Relaxed surfaces of Ta2C2N7Zr6Nb (R3m)

Miller indices refer to the conventional cell with roughly a = 3.2 Å, c = 71.8 Å. A slab's termination, or an adsorbate's site, needn't be the most stable one. Unless it was free, the lattice is the bulk crystal's, which may come from another functional.

A (1 0 -1 10) slab (8 C, 28 N, 4 Nb, 8 Ta and 24 Zr atoms), relaxed in r2SCAN with the first 32 atoms held:
72
Lattice="3.179 0 0 0 25.6846 0 0 0 27.9846" pbc="T T F"
N 1.59 13.303 11.63
N 0 4.761 11.95
Zr 0 14.833 12.027
Zr 1.59 6.345 12.327
N 1.59 16.411 12.406
Ta 0 23.499 12.643
N 0 7.92 12.707
Ta 1.59 20.77 12.704
Nb 0 18.028 12.77
N 1.59 25.099 13.013
Zr 1.59 9.495 13.087
Zr 0 1.013 13.384
N 0 11.079 13.464
N 1.59 2.54 13.783
Zr 1.59 12.681 13.833
C 0 19.915 14.014
C 1.59 22.613 13.964
Zr 0 4.142 14.152
N 0 14.286 14.202
N 1.59 5.745 14.522
Zr 1.59 15.817 14.599
Zr 0 7.329 14.898
N 0 17.395 14.978
Ta 1.59 24.482 15.214
N 1.59 8.904 15.278
Nb 1.59 19.012 15.342
Ta 0 21.753 15.276
N 0 0.398 15.585
Zr 0 10.479 15.658
Zr 1.59 1.997 15.955
N 1.59 12.062 16.035
N 0 3.523 16.354
Ta 0 21.682 7.891
N 1.59 23.189 7.92
Zr 0 24.749 8.36
N 1.59 0.618 8.495
C 1.59 20.631 8.902
Zr 0 2.147 9.064
N 1.59 3.787 9.294
Zr 0 5.311 9.829
N 1.59 6.914 10.039
Ta 1.59 22.602 10.154
Ta 0 19.899 10.281
N 0 24.165 10.457
Zr 0 8.458 10.577
Zr 1.59 0.093 10.816
N 1.59 10.085 10.813
N 0 1.61 11.199
Zr 0 11.632 11.355
C 0 21.648 11.417
C 1.59 18.943 11.456
Zr 1.59 3.163 11.563
Zr 0 13.672 16.431
C 0 23.584 16.519
Zr 1.59 5.195 16.632
C 1.59 20.883 16.572
N 1.59 15.234 16.788
N 0 6.738 17.175
Zr 0 16.749 17.156
Zr 1.59 8.365 17.407
N 1.59 18.335 17.57
Ta 1.59 22.626 17.705
Nb 0 19.924 17.846
N 0 9.918 17.942
Zr 1.59 11.526 18.159
N 0 13.042 18.704
Zr 1.59 14.679 18.917
C 0 21.893 19.067
N 0 16.236 19.471
Zr 1.59 17.796 19.646
N 0 19.325 20.069
Nb 1.59 20.868 20.124

A (1 0 -1 16) slab (10 C, 35 N, 5 Nb, 10 Ta and 30 Zr atoms), relaxed in r2SCAN with the first 32 atoms held:
90
Lattice="3.179 0 0 0 28.1262 0 0 0 27.2828" pbc="T T F"
N 0 11.554 11.465
Zr 1.59 13.197 11.535
N 0 14.843 11.604
Zr 1.59 16.42 11.714
N 0 18.041 11.799
Nb 1.59 19.697 11.861
C 0 24.422 12.196
C 1.59 21.779 12.738
Ta 0 26.489 13.083
N 1.59 0.004 13.155
Zr 0 1.644 13.227
N 1.59 3.218 13.34
Zr 0 4.861 13.41
N 1.59 6.504 13.48
Zr 0 8.13 13.561
N 1.59 9.748 13.646
Ta 1.59 23.817 13.643
Zr 0 11.366 13.732
N 1.59 12.991 13.813
Zr 0 14.634 13.884
N 1.59 16.28 13.952
Zr 0 17.858 14.063
N 1.59 19.478 14.147
Nb 0 21.134 14.209
C 1.59 25.86 14.545
C 0 23.216 15.086
Ta 1.59 27.927 15.431
N 0 1.441 15.503
Zr 1.59 3.081 15.575
N 0 4.655 15.688
Zr 1.59 6.298 15.758
N 0 7.941 15.829
C 0 21.869 7.757
N 1.59 25.266 8.4
N 1.59 0.279 8.539
Ta 0 23.689 8.615
Zr 0 26.812 8.62
N 1.59 3.576 8.657
Zr 0 1.932 8.788
N 1.59 6.795 8.835
Zr 0 5.173 8.922
Ta 1.59 21.102 8.883
N 1.59 10.086 8.994
Zr 0 8.433 9.098
N 1.59 13.364 9.184
Zr 0 11.689 9.275
Zr 0 14.995 9.43
N 1.59 16.636 9.395
Nb 0 18.215 9.727
C 1.59 23.009 9.935
C 0 20.338 10.385
Ta 1.59 25.099 10.812
N 0 26.711 10.776
Zr 1.59 0.223 10.881
N 0 1.783 10.993
Zr 1.59 3.397 11.02
N 0 5.039 11.099
Zr 1.59 6.673 11.192
N 0 8.293 11.286
Zr 1.59 9.914 11.347
Ta 0 22.343 11.308
Zr 1.59 9.582 15.948
N 0 11.202 16.009
Ta 0 25.283 15.988
Zr 1.59 12.82 16.099
N 0 14.456 16.195
Zr 1.59 16.105 16.274
N 0 17.724 16.305
Zr 1.59 19.282 16.41
N 0 20.909 16.544
Nb 1.59 22.534 16.487
C 0 27.292 16.884
C 1.59 24.644 17.367
Ta 0 1.271 17.562
N 1.59 2.808 17.902
Zr 0 4.494 17.859
Zr 0 7.798 18.019
N 1.59 6.12 18.111
Zr 0 11.059 18.196
N 1.59 9.405 18.299
Zr 0 14.324 18.371
Ta 1.59 26.571 18.401
N 1.59 12.699 18.454
Zr 0 17.555 18.507
N 1.59 15.918 18.641
N 1.59 19.216 18.743
Zr 0 20.83 18.686
Nb 0 23.978 18.704
N 1.59 22.333 18.879
C 0 25.805 19.528

A (10-17) slab (8 C, 28 N, 4 Nb, 8 Ta and 24 Zr atoms), relaxed in r2SCAN with the first 44 atoms held:
72
Lattice="3.179 0 0 -1.5895 24.8344 0 0 0 29.9876" pbc="T T F"
N 0 4.458 11.783
Zr 0 11.448 11.811
Zr 1.59 6.014 12.316
N 1.59 12.984 12.35
Nb 1.59 19.968 12.379
Ta 0 22.702 12.597
Ta 0 0.588 12.819
N 0 7.569 12.849
Zr 0 14.539 12.883
N 1.59 2.141 13.353
Zr 1.59 9.106 13.388
N 1.59 16.098 13.416
C 1.59 21.716 13.811
Zr 0 3.693 13.887
N 0 10.633 13.929
Zr 0 17.579 13.969
C 0 24.404 14.042
N 1.59 5.17 14.442
Zr 1.59 12.16 14.47
N 1.59 19.11 14.509
Zr 0 6.726 14.975
N 0 13.696 15.009
Nb 0 20.68 15.039
Ta 1.59 23.414 15.257
Ta 1.59 1.3 15.478
N 1.59 8.281 15.509
Zr 1.59 15.252 15.542
N 0 2.853 16.012
Zr 0 9.818 16.047
N 0 16.81 16.075
Zr 1.59 4.405 16.547
C 0 22.428 16.471
N 1.59 11.345 16.588
Zr 1.59 18.292 16.628
C 0 0.282 16.701
N 0 5.882 17.101
Zr 0 12.873 17.13
N 0 19.822 17.169
Zr 1.59 7.438 17.635
N 1.59 14.408 17.668
Nb 1.59 21.392 17.698
Ta 0 24.126 17.916
N 0 8.993 18.168
Zr 0 15.964 18.202
Ta 1.59 24.054 7.938
N 1.59 0.719 8.085
Zr 0 2.238 8.685
C 0 22.904 8.845
N 1.59 3.781 8.992
Zr 0 5.247 9.721
N 1.59 6.862 10.12
Ta 1.59 22.023 10.144
Ta 0 24.755 10.258
N 0 1.456 10.707
Zr 0 8.344 10.799
Zr 1.59 3.009 11.233
N 1.59 9.934 11.152
C 0 20.817 11.167
C 1.59 23.697 11.418
Zr 1.59 10.598 18.641
N 1.59 17.503 18.742
C 1.59 23.232 19.152
N 0 12.078 19.347
Zr 0 18.975 19.259
Zr 1.59 13.671 19.73
N 1.59 20.524 19.76
Nb 0 22.055 20.144
N 0 15.136 20.435
Zr 1.59 16.737 20.791
N 0 18.25 21.444
Zr 1.59 19.963 21.825
N 0 21.276 22.046

A (1 0 -1 19) slab (10 C, 35 N, 5 Nb, 10 Ta and 30 Zr atoms), relaxed in r2SCAN with the first 35 atoms held:
90
Lattice="3.179 0 0 -1.5895 29.6566 0 0 0 26.8845" pbc="T T F"
Nb 1.59 18.936 11.994
C 0 23.673 11.954
N 0 14.077 12.122
Zr 1.59 15.658 12.107
N 0 17.28 12.063
N 0 10.788 12.244
Zr 1.59 12.431 12.184
N 0 7.541 12.334
Zr 1.59 9.161 12.292
N 0 4.294 12.426
Zr 1.59 5.921 12.377
N 0 1.007 12.546
Zr 1.59 2.65 12.486
N 1.59 27.445 12.616
Zr 0 29.086 12.558
C 1.59 21.081 12.704
Ta 0 25.804 12.674
Ta 1.59 23.185 13.444
Nb 0 20.555 14.221
C 1.59 25.292 14.181
N 1.59 15.696 14.349
Zr 0 17.277 14.334
N 1.59 18.899 14.29
Zr 0 14.05 14.411
Zr 0 10.779 14.519
N 1.59 12.406 14.471
Zr 0 7.54 14.604
N 1.59 9.16 14.561
Zr 0 4.269 14.713
N 1.59 5.912 14.653
Zr 0 1.048 14.785
N 1.59 2.626 14.773
N 0 29.064 14.843
C 0 22.7 14.931
Ta 1.59 27.423 14.901
N 0 10.569 7.616
N 0 7.387 7.671
Zr 1.59 12.259 7.693
N 0 13.584 7.679
C 0 20.782 7.726
N 0 0.946 7.844
N 0 4.149 7.77
Zr 1.59 8.986 7.824
Zr 1.59 5.773 7.907
Zr 1.59 2.555 7.993
N 1.59 27.337 7.999
N 1.59 24.208 8.092
Zr 0 28.995 8.111
Zr 0 25.757 8.195
Ta 0 22.665 8.437
Ta 1.59 20.121 8.908
Zr 0 14.18 9.63
N 1.59 15.773 9.84
C 1.59 22.096 9.812
N 1.59 12.45 9.856
Zr 0 7.473 10.038
N 1.59 9.099 10.002
Zr 0 10.711 9.967
Nb 0 17.378 9.978
Zr 0 4.234 10.142
N 1.59 5.85 10.097
Zr 0 0.98 10.221
N 1.59 2.612 10.179
Zr 1.59 27.464 10.342
N 0 29.024 10.321
N 0 25.834 10.354
C 0 19.485 10.48
Ta 1.59 24.236 10.517
Ta 0 21.539 11.24
Ta 0 24.789 15.694
Nb 1.59 22.103 16.392
C 0 26.915 16.374
Zr 1.59 15.676 16.545
Zr 1.59 18.994 16.456
N 0 17.371 16.624
N 0 20.504 16.557
Zr 1.59 12.464 16.656
Zr 1.59 5.946 16.841
Zr 1.59 9.194 16.75
N 0 14.077 16.808
N 0 10.842 16.874
Ta 0 29.076 16.908
Zr 1.59 2.635 16.952
N 0 7.565 16.98
N 0 0.968 17.135
N 0 4.277 17.066
C 1.59 24.296 17.153
Ta 1.59 26.369 17.911
Nb 0 23.896 18.513
C 0 25.733 19.157
